Relaxed structures from a DFT study of these cases:
- N on O's site near the interface of amorphous HfO2 on amorphous InGa3Zn2O8
- N on O's site with added H near the interface of amorphous HfO2 on amorphous InGa3Zn2O8

They can include metastable forms and reference structures, such as a clean host or a free molecule. Learned potentials proposed many of the starting structures, and made any amorphous part.

A periodic cell (Ga30HHf40In10NO159Zn20, charge +2), relaxed in r2SCAN:
261
Lattice="11 0 0 0 11 0 0 0 25.96" pbc="T T T"
O 8.224 1.429 0.008
O 6.261 8.398 0.03
Ga 0.875 4.87 0.144
O 0.707 1.327 0.376
Ga 1.851 9.396 0.555
O 4.201 0.012 0.703
Zn 4.754 1.894 0.79
O 4.518 5.785 0.8
O 10.3 5.862 0.945
O 0.412 8.229 0.879
O 3.462 8.496 0.986
In 9.834 2.404 1.087
O 7.786 9.908 1.302
O 1.833 5.611 1.625
Zn 7.366 0.783 1.655
O 7.203 5.822 1.696
Zn 7.115 7.989 1.77
In 9.882 9.761 1.768
O 1.295 10.421 1.993
Ga 1.503 1.301 2.112
Zn 5.684 4.617 2.074
O 3.223 2.124 2.155
Ga 4.485 9.856 2.173
O 6.083 2.631 2.273
O 0.659 3.07 2.312
Ga 0.511 6.841 2.251
O 9.53 0.783 2.402
O 9.061 7.738 2.359
Zn 2.576 3.949 2.506
Ga 8.898 5.68 2.515
In 3.476 6.819 2.534
O 9.071 3.747 2.695
O 5.847 0.06 2.878
O 5.26 8.12 2.885
O 1.707 7.943 3.136
Zn 4.707 1.724 3.432
O 4.197 4.864 3.357
O 10.646 5.849 3.586
Zn 7.645 2.793 3.67
Ga 10.92 4.028 3.721
Ga 1.5 9.702 3.794
O 3.449 10.161 3.75
O 10.47 9.59 3.951
O 1.162 0.807 4.065
O 8.201 6.06 4.305
Ga 6.969 10.651 4.294
O 1.916 4.036 4.535
In 9.263 7.881 4.507
In 10.058 0.698 4.55
O 8.014 1.08 4.63
O 7.338 8.889 4.586
Ga 5.715 7.946 4.671
O 3.083 6.694 4.83
O 6.487 3.625 4.959
O 10.423 2.875 5.072
Ga 3.47 4.98 5.118
O 3.876 1.619 5.234
In 1.859 2.178 5.445
Ga 7.189 5.189 5.515
Ga 3.934 10.611 5.515
O 5.806 6.398 5.639
O 1.813 9.447 5.714
O 5.784 10.911 5.666
O 4.54 8.625 6.025
Ga 2.736 7.886 6.096
Zn 5.139 2.913 6.16
O 9.828 7.897 6.499
O 10.336 0.114 6.606
Ga 10.445 3.428 6.843
O 3.976 4.374 6.79
Zn 0.121 9.343 6.803
O 10.678 5.193 7.148
O 8.023 5.09 7.176
Ga 6.412 0.448 7.253
O 1.056 2.582 7.27
Zn 5.596 7.302 7.318
Ga 9.235 6.49 7.54
H 3.844 9.568 7.488
N 3.664 10.572 7.541
O 6.237 2.23 7.562
O 9.177 2.48 7.733
O 2.108 7.422 7.754
Ga 9.535 0.714 8.126
O 7.406 7.492 8.139
O 7.861 10.688 8.066
Zn 0.971 5.884 8.314
O 4.88 10.942 8.268
In 7.63 3.55 8.635
Ga 4.115 4.647 8.742
O 0.604 9.653 8.715
O 4.552 6.675 8.802
Zn 1.695 2.562 9.005
Ga 7.731 9.078 8.958
Ga 2.328 10.29 8.976
O 3.654 2.874 9.159
O 10.226 6.778 9.197
Zn 5.249 1.782 9.346
O 5.926 4.574 9.452
Ga 2.898 7.361 9.521
O 2.424 5.421 9.595
O 3.48 9.123 9.857
O 1.939 0.749 9.959
O 9.747 0.824 9.972
Ga 10.866 8.573 10.046
O 7.079 2.035 10.081
In 6.25 6.565 10.143
O 9.089 9.125 10.201
O 6.424 8.909 10.323
O 8.8 4.118 10.451
O 1.081 3.102 10.731
Ga 9.513 5.816 10.681
O 1.373 7.65 10.669
O 4.82 0.715 10.906
Ga 4.879 9.897 10.871
Zn 0.376 0.364 11.023
Ga 8.191 0.887 11.008
O 8.063 6.814 11.105
In 3.188 1.937 11.314
Ga 1.809 4.748 11.424
Zn 7.222 3.45 11.571
O 3.506 3.967 11.707
O 10.941 5.277 11.696
Ga 7.957 8.723 11.73
O 5.021 6.663 11.829
O 0.17 9.534 11.864
In 10.23 3.1 12.044
O 7.672 10.575 12.182
O 8.279 2.03 12.501
Ga 4.677 5.038 12.541
Ga 1.15 7.964 12.553
O 4.74 9.396 12.581
O 10.927 1.212 12.724
O 6.224 4.15 12.947
O 2.113 6.234 12.868
O 2.731 0.807 12.977
O 1.228 3.619 13.307
Zn 5.736 7.901 13.271
O 10.597 7.338 13.439
O 7.634 8.106 13.398
Zn 10.378 10.364 13.439
Zn 3.472 10.138 13.708
O 9.66 4.158 13.819
Hf 0.246 5.44 13.895
Hf 7.357 0.738 14.092
Hf 1.451 1.819 14.125
O 2.127 8.564 14.087
O 4.32 5.196 14.396
Zn 8.931 7.318 14.603
O 5.662 1.987 14.684
O 8.918 10.628 14.69
Hf 3.171 6.855 14.766
Hf 5.806 3.982 15.029
O 4.921 7.861 15.016
O 0.559 10.846 15.051
O 8.362 2.065 15.345
O 6.106 10.573 15.286
O 1.664 5.577 15.401
O 2.897 2.316 15.51
O 7.394 5.003 15.595
O 10.091 5.865 15.643
O 3.302 10.494 15.597
O 0.179 2.285 15.68
Hf 9.197 3.962 15.851
Hf 9.881 0.806 16.094
Hf 4.57 0.956 16.121
O 7.931 7.801 16.197
Hf 1.535 9.442 16.189
Hf 6.162 8.826 16.453
O 2.665 7.634 16.628
O 10.974 8.063 16.694
O 5.411 3.936 17.005
O 10.978 4.098 17.133
Hf 0.696 6.178 17.107
Hf 1.795 2.975 17.154
O 10.172 10.346 17.475
O 5.937 1.197 17.596
O 5.475 7.167 17.583
O 8.457 4.25 17.743
Hf 9.138 8.465 17.749
Hf 6.879 5.616 17.779
O 9.492 1.808 17.869
O 3.491 1.873 17.897
O 4.951 9.697 17.944
O 7.517 9.701 17.869
O 2.139 10.037 17.932
O 2.207 4.791 18.037
Hf 3.684 8.063 18.448
O 1.029 1.719 18.52
O 8.252 6.829 18.708
Hf 5.278 2.84 18.777
Hf 10.047 3.627 18.939
O 10.762 5.751 18.942
O 1.657 7.489 19.006
Hf 10.085 0.393 19.229
Hf 6.411 10.931 19.195
Hf 2.689 0.476 19.318
O 6.1 4.754 19.408
O 10.145 8.436 19.547
O 3.839 6.438 19.676
O 6.916 2.089 19.783
Hf 1.787 5.593 19.936
O 4.638 0.919 19.991
O 3.269 9.407 20.105
O 8.364 10.794 20.096
O 0.78 10.788 20.203
O 0.749 3.858 20.325
O 8.88 4.522 20.326
O 9.873 2.05 20.444
O 4.205 3.43 20.428
Hf 9.469 6.508 20.467
Hf 0.981 8.763 20.51
O 6.136 9.738 20.903
O 2.386 1.575 21.128
Hf 4.756 5.316 21.155
Hf 7.589 3.252 21.266
O 0.414 6.788 21.293
O 8.055 7.691 21.333
Hf 0.573 2.236 21.513
O 2.673 5.586 21.759
Hf 8.086 9.644 21.787
Hf 4.39 9.034 21.868
O 10.248 9.465 21.931
Hf 4.232 1.991 21.98
O 6.642 4.904 21.988
O 5.293 7.168 22.011
O 2.295 8.444 22.155
O 6.238 2.13 22.519
O 9.133 5.754 22.544
O 4.267 10.953 22.542
O 8.725 2.771 22.898
O 4.246 3.954 22.893
Hf 7.217 6.691 22.951
O 0.529 3.451 23.103
Hf 1.648 6.775 23.069
O 0.443 0.927 23.24
O 7.094 8.748 23.439
O 8.634 10.781 23.482
Hf 10.655 10.149 23.72
Hf 9.717 4.319 23.792
O 3.215 1.713 24.044
O 0.352 8.213 23.977
O 4.271 8.901 24.036
Hf 7.154 2.22 24.385
O 3.092 6.352 24.441
O 0.299 5.793 24.493
O 5.771 5.974 24.487
Hf 3.939 10.835 24.558
Hf 1.317 2.169 24.651
Hf 4.152 4.503 24.744
O 6.099 0.333 24.793
O 8.392 6.801 24.788
O 1.944 10.289 24.936
O 8.049 4.007 24.951
Hf 7.489 9.887 25.104
O 5.487 3.067 25.401
Hf 10.184 7.366 25.369
Hf 4.611 7.455 25.412
O 9.593 9.441 25.447
O 10.691 3.495 25.507
O 2.354 3.829 25.496
Zn 7.232 5.521 25.776

A periodic cell (Ga30HHf40In10NO159Zn20, charge +1, net moment 1 μB), relaxed in r2SCAN:
261
Lattice="11 0 0 0 11 0 0 0 25.96" pbc="T T T"
O 6.286 8.388 0.028
Ga 0.879 4.837 0.192
O 0.626 1.312 0.374
Ga 1.835 9.354 0.571
O 4.32 10.971 0.667
O 4.538 5.734 0.762
O 0.474 8.126 0.865
O 3.466 8.445 0.93
Zn 4.817 1.874 0.966
O 10.306 5.843 0.96
In 9.76 2.42 1.087
O 7.742 9.942 1.313
Zn 7.32 0.83 1.707
O 1.851 5.51 1.682
O 7.196 5.832 1.724
Zn 7.107 7.956 1.773
In 9.835 9.797 1.806
O 1.107 10.386 1.967
Ga 1.435 1.283 2.116
O 3.186 2.008 2.13
Zn 5.713 4.542 2.079
Ga 4.51 9.754 2.097
O 6.275 2.603 2.161
O 0.632 3.038 2.347
Ga 0.551 6.789 2.271
O 9.034 7.76 2.342
O 9.375 0.849 2.483
Ga 8.927 5.641 2.525
In 3.505 6.73 2.513
O 9.008 3.744 2.597
Zn 2.613 3.809 2.638
O 5.245 8.064 2.895
O 5.824 0.027 2.957
O 1.773 7.885 3.117
O 4.201 4.81 3.366
O 3.398 10.194 3.517
Zn 4.155 1.033 3.64
Zn 7.638 2.85 3.63
O 10.657 5.811 3.583
Ga 1.56 9.674 3.747
Ga 0.09 4.028 3.838
O 10.368 9.629 3.953
O 1.224 0.815 4.095
O 8.224 6.07 4.302
In 10.125 0.761 4.534
In 9.139 7.949 4.492
Ga 6.794 10.671 4.456
O 1.845 3.96 4.667
Ga 5.575 7.941 4.72
O 7.19 8.914 4.694
O 8.04 0.997 4.927
O 3.295 6.68 4.889
O 10.209 2.945 5.037
O 3.904 2.205 5.076
O 6.748 3.559 5.138
Ga 3.425 4.868 5.154
Ga 7.249 5.23 5.553
O 1.59 9.195 5.58
O 5.862 6.422 5.668
In 2.031 1.818 5.806
O 5.896 0.222 5.965
Ga 2.718 7.871 6.093
Zn 5.205 2.974 6.18
O 4.54 8.654 6.259
H 2.42 10.414 6.434
O 9.709 7.915 6.483
O 10.676 0.289 6.562
Zn 10.987 9.339 6.686
Ga 7.461 1.126 6.755
Ga 10.354 3.416 6.802
O 4.055 4.472 6.875
Ga 4.663 10.401 7.024
N 2.878 0.06 7.11
O 0.991 2.736 7.336
O 7.877 5.222 7.314
O 10.467 5.165 7.285
Zn 5.587 7.195 7.382
O 6.295 2.299 7.618
O 9.03 2.321 7.584
Ga 9.085 6.631 7.637
O 1.982 7.398 7.709
O 8.22 10.782 7.842
Ga 9.883 0.594 8.216
O 7.331 7.658 8.214
Zn 0.892 5.842 8.267
O 5.641 10.414 8.603
In 7.657 3.616 8.699
O 0.342 9.837 8.668
Ga 4.156 4.646 8.803
Ga 7.382 9.424 8.84
Ga 2.15 10.423 8.756
O 4.502 6.671 8.884
Zn 1.726 2.615 9.025
Zn 5.436 1.526 9.192
O 3.759 2.814 9.164
O 10.161 6.894 9.227
Ga 2.797 7.406 9.425
O 3.356 9.214 9.535
O 5.96 4.625 9.595
O 2.35 5.436 9.577
O 1.943 0.774 9.956
O 9.886 1.016 10.042
Ga 10.698 8.684 10.005
O 7.123 2.039 10.116
O 8.914 9.323 10.106
In 6.293 6.652 10.155
O 8.83 4.155 10.456
O 6.388 8.85 10.461
O 1.302 7.798 10.598
Ga 4.807 9.888 10.551
Ga 9.527 5.868 10.696
O 4.829 0.711 10.81
O 1.154 3.132 10.78
Ga 8.289 0.92 11.015
Zn 0.479 0.416 11.119
In 3.27 2.018 11.226
O 8.106 6.859 11.185
Ga 1.836 4.822 11.405
Zn 7.214 3.475 11.579
O 3.547 4.059 11.668
O 10.955 5.3 11.685
Ga 7.939 8.812 11.658
O 0.056 9.591 11.846
O 5.049 6.736 11.858
In 10.271 3.129 12.027
O 7.689 10.666 12.216
O 4.525 9.445 12.341
O 8.335 2.094 12.501
Ga 4.722 5.101 12.53
Ga 1.108 8.031 12.485
O 10.978 1.274 12.8
O 2.088 6.316 12.814
O 2.812 0.936 12.933
O 6.227 4.169 12.976
Zn 5.664 8.098 13.147
O 1.271 3.703 13.348
O 10.56 7.392 13.394
O 7.563 8.237 13.358
Zn 10.361 10.413 13.461
Zn 3.425 10.216 13.632
O 9.692 4.184 13.812
Hf 0.237 5.505 13.877
O 2.102 8.627 14.024
Hf 7.4 0.805 14.096
Hf 1.542 1.918 14.119
O 4.289 5.264 14.374
Zn 8.928 7.469 14.541
O 5.715 2.034 14.699
Hf 3.161 6.937 14.709
O 8.913 10.665 14.731
O 4.906 7.978 14.921
Hf 5.726 4.026 15.049
O 0.535 10.809 15.038
O 8.451 2.126 15.338
O 6.11 10.616 15.256
O 1.651 5.68 15.366
O 3.014 2.434 15.5
O 3.292 10.572 15.527
O 7.323 5.059 15.595
O 10.063 5.943 15.614
O 0.374 2.2 15.765
Hf 9.127 4.078 15.817
Hf 9.928 0.844 16.11
Hf 4.588 0.993 16.111
O 7.951 7.9 16.139
Hf 1.548 9.471 16.17
Hf 6.158 8.865 16.422
O 2.7 7.696 16.59
O 10.985 8.105 16.695
O 5.391 3.94 17.027
O 10.951 4.123 17.064
Hf 0.674 6.204 17.087
Hf 1.818 2.991 17.16
O 5.468 7.177 17.515
O 10.134 10.38 17.496
O 5.938 1.201 17.605
O 8.431 4.267 17.725
Hf 9.13 8.495 17.742
Hf 6.845 5.623 17.803
O 9.508 1.83 17.883
O 3.487 1.873 17.893
O 4.938 9.704 17.921
O 7.489 9.704 17.885
O 2.134 10.108 17.898
O 2.18 4.829 18.013
Hf 3.682 8.076 18.435
O 1.032 1.787 18.571
O 8.232 6.849 18.675
Hf 5.272 2.837 18.802
Hf 10.05 3.646 18.908
O 10.747 5.764 18.913
O 1.654 7.511 18.979
Hf 6.406 10.937 19.215
Hf 10.072 0.418 19.253
Hf 2.673 0.501 19.328
O 6.07 4.767 19.418
O 10.136 8.436 19.541
O 3.843 6.458 19.674
O 6.917 2.09 19.79
Hf 1.782 5.62 19.926
O 4.629 0.927 19.99
O 3.252 9.418 20.089
O 8.361 10.798 20.113
O 0.772 10.789 20.19
O 0.728 3.9 20.328
O 8.854 4.529 20.275
O 4.189 3.436 20.436
O 9.851 2.081 20.463
Hf 9.463 6.503 20.452
Hf 0.97 8.769 20.514
O 6.137 9.739 20.923
O 2.366 1.603 21.138
Hf 4.75 5.319 21.177
Hf 7.616 3.244 21.282
O 0.414 6.789 21.273
O 8.048 7.68 21.317
Hf 0.558 2.283 21.529
O 2.666 5.586 21.748
Hf 8.096 9.624 21.802
Hf 4.372 9.037 21.867
O 10.264 9.455 21.932
Hf 4.215 2.002 22.004
O 6.646 4.894 21.982
O 5.296 7.171 22.021
O 2.289 8.434 22.15
O 6.234 2.133 22.505
O 9.145 5.726 22.493
O 4.236 10.954 22.525
O 8.714 2.799 22.933
O 4.249 3.965 22.906
Hf 7.238 6.67 22.954
O 0.492 3.464 23.128
Hf 1.643 6.758 23.08
O 0.439 0.923 23.232
O 7.182 8.707 23.484
O 8.665 10.761 23.481
Hf 10.66 10.144 23.733
Hf 9.677 4.361 23.859
O 3.186 1.709 24.027
O 0.349 8.202 23.977
O 4.287 8.909 24.023
Hf 7.125 2.195 24.398
O 3.107 6.347 24.422
O 0.32 5.785 24.517
O 5.798 5.953 24.477
Hf 3.941 10.85 24.563
O 6.092 0.312 24.696
Hf 1.283 2.163 24.666
Hf 4.152 4.469 24.786
O 8.463 6.624 24.76
O 8.044 3.939 25.042
O 1.95 10.291 24.973
Hf 7.504 9.938 25.138
O 5.45 3.003 25.409
Hf 4.634 7.444 25.372
Hf 10.199 7.351 25.393
O 10.684 3.491 25.526
O 2.341 3.81 25.486
O 9.604 9.415 25.484
Zn 7.214 5.481 25.815
O 8.228 1.292 25.898

A periodic cell (Ga30HHf40In10NO159Zn20, charge +1, net moment 1 μB), relaxed in r2SCAN:
261
Lattice="11 0 0 0 11 0 0 0 25.96" pbc="T T T"
O 6.264 8.407 0.02
Ga 0.856 4.852 0.203
O 0.591 1.307 0.35
Ga 1.814 9.355 0.571
O 4.298 10.98 0.661
O 4.506 5.738 0.779
Zn 4.802 1.882 0.943
O 0.476 8.11 0.863
O 3.44 8.45 0.947
O 10.285 5.844 0.97
In 9.736 2.428 1.077
O 7.739 9.944 1.312
Zn 7.306 0.838 1.692
O 1.818 5.527 1.707
O 7.176 5.831 1.719
Zn 7.112 7.961 1.743
In 9.822 9.813 1.804
O 1.068 10.394 1.951
Ga 1.406 1.283 2.084
O 3.154 2.018 2.1
Zn 5.679 4.55 2.081
Ga 4.484 9.757 2.087
O 6.248 2.606 2.162
O 0.599 3.034 2.319
Ga 0.519 6.812 2.296
O 9.045 7.762 2.34
O 9.339 0.867 2.492
Ga 8.902 5.664 2.522
In 3.462 6.727 2.549
Zn 2.569 3.813 2.608
O 9.013 3.763 2.613
O 5.809 0.025 2.931
O 5.24 8.048 2.853
O 1.73 7.934 3.145
O 4.164 4.779 3.367
O 3.368 10.249 3.481
Zn 4.159 1.08 3.589
Zn 7.615 2.88 3.619
O 10.628 5.817 3.606
Ga 0.019 4.006 3.811
Ga 1.537 9.732 3.764
O 10.356 9.64 3.953
O 1.168 0.807 4.074
O 8.159 6.117 4.287
Ga 6.81 10.689 4.406
In 10.082 0.755 4.542
In 9.172 7.944 4.499
Ga 5.658 7.918 4.637
O 1.778 3.859 4.651
O 7.227 8.943 4.681
O 8.014 1.018 4.939
O 3.083 6.559 4.853
O 10.15 2.941 5.039
O 3.875 2.162 5.094
O 6.688 3.61 5.091
Ga 3.335 4.789 5.14
Ga 7.218 5.257 5.562
O 1.614 9.303 5.624
O 5.854 6.483 5.726
In 1.982 1.772 5.77
O 5.867 0.26 5.892
O 4.405 8.653 5.889
Ga 2.642 7.85 5.997
Zn 5.182 2.998 6.151
O 9.744 7.898 6.494
O 10.521 0.226 6.585
Ga 4.513 10.346 6.628
Ga 7.41 1.132 6.749
Zn 0.022 9.334 6.736
Ga 10.332 3.421 6.796
O 4.003 4.459 6.85
N 2.865 0.102 7.128
O 0.918 2.626 7.326
O 7.976 5.15 7.255
O 10.543 5.156 7.298
Zn 5.626 7.427 7.371
O 6.27 2.312 7.592
O 8.993 2.327 7.583
Ga 9.149 6.583 7.64
O 2.033 7.439 7.701
O 5.576 9.583 8.039
O 8.067 10.835 7.969
Ga 9.793 0.638 8.223
Zn 0.936 5.891 8.288
O 7.452 7.533 8.269
In 7.652 3.633 8.707
Ga 4.133 4.711 8.747
H 4.857 9.343 8.677
O 0.414 9.791 8.691
O 4.542 6.739 8.836
Ga 2.194 10.405 8.784
Ga 7.491 9.299 8.85
Zn 1.678 2.641 9.007
Zn 5.363 1.793 9.204
O 3.682 2.897 9.151
O 10.236 6.88 9.247
Ga 2.852 7.432 9.426
O 5.925 4.637 9.51
O 2.399 5.478 9.59
O 3.493 9.246 9.57
O 1.908 0.779 9.942
O 9.842 1.005 10.044
Ga 10.754 8.664 10.03
In 6.305 6.632 10.142
O 8.961 9.288 10.133
O 7.087 2.12 10.157
O 6.385 8.941 10.42
O 8.841 4.181 10.457
O 4.741 0.643 10.551
O 1.4 7.842 10.618
Ga 9.542 5.885 10.717
O 1.146 3.153 10.77
Ga 4.799 9.878 10.878
Ga 8.236 0.956 11.014
Zn 0.438 0.397 11.094
In 3.247 1.993 11.194
O 8.103 6.871 11.172
Ga 1.861 4.827 11.413
Zn 7.302 3.52 11.645
O 3.55 4.021 11.694
O 10.98 5.317 11.698
Ga 7.937 8.826 11.682
O 5.097 6.707 11.853
O 0.081 9.575 11.855
In 10.312 3.122 12.056
O 7.611 10.696 12.198
O 8.388 2.088 12.517
Ga 4.733 5.08 12.525
Ga 1.152 8.027 12.512
O 4.568 9.367 12.549
O 0.038 1.256 12.796
O 2.117 6.31 12.829
O 2.889 0.933 12.935
O 6.241 4.163 13.001
Zn 5.748 7.978 13.263
O 1.278 3.688 13.352
O 10.602 7.393 13.413
O 7.633 8.259 13.38
Zn 10.405 10.403 13.474
Zn 3.432 10.21 13.739
O 9.698 4.195 13.815
Hf 0.255 5.502 13.889
Hf 7.416 0.794 14.111
Hf 1.596 1.907 14.121
O 2.111 8.617 14.073
O 4.295 5.259 14.369
Zn 8.955 7.473 14.558
O 5.744 2.03 14.716
Hf 3.177 6.931 14.742
O 8.945 10.673 14.724
O 4.93 7.929 15.007
O 0.566 10.8 15.045
Hf 5.717 4.021 15.067
O 8.478 2.128 15.345
O 6.129 10.612 15.288
O 1.666 5.665 15.381
O 3.057 2.454 15.502
O 7.316 5.058 15.61
O 10.073 5.942 15.621
O 3.286 10.588 15.605
O 0.424 2.188 15.764
Hf 9.119 4.087 15.822
Hf 9.959 0.851 16.109
Hf 4.615 0.995 16.136
O 7.959 7.892 16.163
Hf 1.533 9.458 16.215
Hf 6.173 8.864 16.461
O 2.7 7.687 16.622
O 10.987 8.089 16.715
O 5.393 3.95 17.05
O 10.956 4.111 17.065
Hf 0.681 6.187 17.099
Hf 1.838 2.991 17.163
O 10.173 10.374 17.488
O 5.959 1.212 17.625
O 5.486 7.186 17.578
O 8.438 4.266 17.737
Hf 6.849 5.623 17.826
Hf 9.14 8.491 17.758
O 9.525 1.822 17.882
O 3.501 1.869 17.9
O 7.513 9.712 17.908
O 2.139 10.075 17.946
O 2.183 4.827 18.025
O 4.952 9.715 17.952
Hf 3.686 8.082 18.462
O 1.053 1.78 18.569
O 8.244 6.847 18.693
Hf 5.278 2.84 18.82
Hf 10.058 3.643 18.914
O 10.752 5.762 18.922
O 1.659 7.511 19.008
Hf 6.415 10.942 19.235
Hf 10.079 0.409 19.254
Hf 2.682 0.502 19.339
O 6.093 4.758 19.447
O 10.14 8.448 19.557
O 3.842 6.448 19.688
O 6.924 2.094 19.804
Hf 1.784 5.62 19.941
O 4.636 0.936 20.004
O 3.266 9.419 20.116
O 8.37 10.806 20.127
O 0.776 10.799 20.207
O 0.735 3.896 20.332
O 8.87 4.53 20.293
O 4.187 3.444 20.448
O 9.866 2.075 20.453
Hf 9.466 6.507 20.466
Hf 0.974 8.777 20.531
O 6.143 9.749 20.94
O 2.372 1.603 21.143
Hf 4.742 5.324 21.198
Hf 7.603 3.267 21.285
O 0.41 6.79 21.286
O 8.051 7.687 21.331
Hf 0.561 2.275 21.527
O 2.662 5.592 21.765
Hf 8.106 9.633 21.814
Hf 4.378 9.045 21.885
O 10.271 9.462 21.947
Hf 4.212 2.01 22.016
O 6.639 4.907 22.006
O 5.293 7.179 22.032
O 2.285 8.441 22.168
O 6.226 2.144 22.509
O 9.136 5.739 22.512
O 4.236 10.964 22.537
O 8.707 2.803 22.925
O 4.238 3.971 22.919
Hf 7.23 6.687 22.968
O 0.487 3.469 23.124
Hf 1.633 6.766 23.092
O 0.44 0.931 23.232
O 7.169 8.726 23.485
O 8.669 10.769 23.492
Hf 10.668 10.152 23.75
Hf 9.676 4.357 23.851
O 3.176 1.719 24.04
O 0.339 8.205 23.987
O 4.272 8.912 24.037
Hf 7.116 2.204 24.395
O 3.093 6.353 24.436
O 0.304 5.79 24.523
O 5.778 5.962 24.493
Hf 3.923 10.852 24.567
O 6.084 0.324 24.704
Hf 1.271 2.18 24.664
Hf 4.136 4.481 24.798
O 8.434 6.659 24.779
O 8.041 3.946 25.038
O 1.929 10.288 24.969
Hf 7.498 9.949 25.139
O 5.445 3.02 25.41
Hf 4.616 7.449 25.395
Hf 10.185 7.357 25.401
O 10.672 3.501 25.525
O 2.324 3.824 25.507
O 9.605 9.425 25.495
Zn 7.203 5.479 25.812
O 8.22 1.304 25.895
